Relaxed structures: NbTe2

Biaxial strain was applied to NbTe2 in the (0001) plane. Positive strain is tensile. The atoms and the rest of the lattice relaxed, so that the only stress is the imposed one.

NbTe2 (P63/mmc), relaxed in r2SCAN+D3(BJ) (VASP):
{"group": "P6_3/mmc", "cell": {"a": 3.693, "c": 26.851}, "sites": [["Nb", "2a", 0, 0, 0], ["Nb", "2b", 0, 0, 0.25], ["Te", "4f", "1/3", "2/3", 0.0674], ["Te", "4f", "1/3", "2/3", 0.683]]}

NbTe2 (P63/mmc), relaxed in rev-vdW-DF2 (VASP):
{"group": "P6_3/mmc", "cell": {"a": 3.682, "c": 26.706}, "sites": [["Nb", "2a", 0, 0, 0], ["Nb", "2b", 0, 0, 0.25], ["Te", "4f", "1/3", "2/3", 0.0687], ["Te", "4f", "1/3", "2/3", 0.6819]]}

NbTe2 (P63/mmc), -1% biaxial strain in the (0001) plane, relaxed in r2SCAN+D3(BJ) (VASP) (doubtful):
{"group": "P6_3/mmc", "cell": {"a": 3.656, "c": 27.22}, "sites": [["Nb", "2a", 0, 0, 0], ["Nb", "2b", 0, 0, 0.25], ["Te", "4f", "1/3", "2/3", 0.0671], ["Te", "4f", "1/3", "2/3", 0.6833]]}

NbTe2 (P63/mmc), -1% biaxial strain in the (0001) plane, relaxed in rev-vdW-DF2 (VASP):
{"group": "P6_3/mmc", "cell": {"a": 3.646, "c": 26.916}, "sites": [["Nb", "2a", 0, 0, 0], ["Nb", "2b", 0, 0, 0.25], ["Te", "4f", "1/3", "2/3", 0.0687], ["Te", "4f", "1/3", "2/3", 0.6819]]}

NbTe2 (P63/mmc), +1% biaxial strain in the (0001) plane, relaxed in r2SCAN+D3(BJ) (VASP):
{"group": "P6_3/mmc", "cell": {"a": 3.73, "c": 26.645}, "sites": [["Nb", "2a", 0, 0, 0], ["Nb", "2b", 0, 0, 0.25], ["Te", "4f", "1/3", "2/3", 0.0674], ["Te", "4f", "1/3", "2/3", 0.683]]}

NbTe2 (P63/mmc), +1% biaxial strain in the (0001) plane, relaxed in rev-vdW-DF2 (VASP):
{"group": "P6_3/mmc", "cell": {"a": 3.719, "c": 26.518}, "sites": [["Nb", "2a", 0, 0, 0], ["Nb", "2b", 0, 0, 0.25], ["Te", "4f", "1/3", "2/3", 0.0686], ["Te", "4f", "1/3", "2/3", 0.682]]}

NbTe2 (P63/mmc), +2% biaxial strain in the (0001) plane, relaxed in r2SCAN+D3(BJ) (VASP):
{"group": "P6_3/mmc", "cell": {"a": 3.767, "c": 26.475}, "sites": [["Nb", "2a", 0, 0, 0], ["Nb", "2b", 0, 0, 0.25], ["Te", "4f", "1/3", "2/3", 0.0673], ["Te", "4f", "1/3", "2/3", 0.6831]]}

NbTe2 (P63/mmc), +2% biaxial strain in the (0001) plane, relaxed in rev-vdW-DF2 (VASP):
{"group": "P6_3/mmc", "cell": {"a": 3.756, "c": 26.339}, "sites": [["Nb", "2a", 0, 0, 0], ["Nb", "2b", 0, 0, 0.25], ["Te", "4f", "1/3", "2/3", 0.0685], ["Te", "4f", "1/3", "2/3", 0.6821]]}

NbTe2 (P63/mmc), +2% biaxial strain in the (0001) plane, other dimensions held, relaxed in r2SCAN+D3(BJ) (VASP):
{"group": "P6_3/mmc", "cell": {"a": 3.767, "c": 26.853}, "sites": [["Nb", "2a", 0, 0, 0], ["Nb", "2b", 0, 0, 0.25], ["Te", "4f", "1/3", "2/3", 0.0665], ["Te", "4f", "1/3", "2/3", 0.6838]]}

NbTe2 (P63/mmc), +2% biaxial strain in the (0001) plane, other dimensions held, relaxed in rev-vdW-DF2 (VASP):
{"group": "P6_3/mmc", "cell": {"a": 3.756, "c": 26.706}, "sites": [["Nb", "2a", 0, 0, 0], ["Nb", "2b", 0, 0, 0.25], ["Te", "4f", "1/3", "2/3", 0.0677], ["Te", "4f", "1/3", "2/3", 0.6828]]}
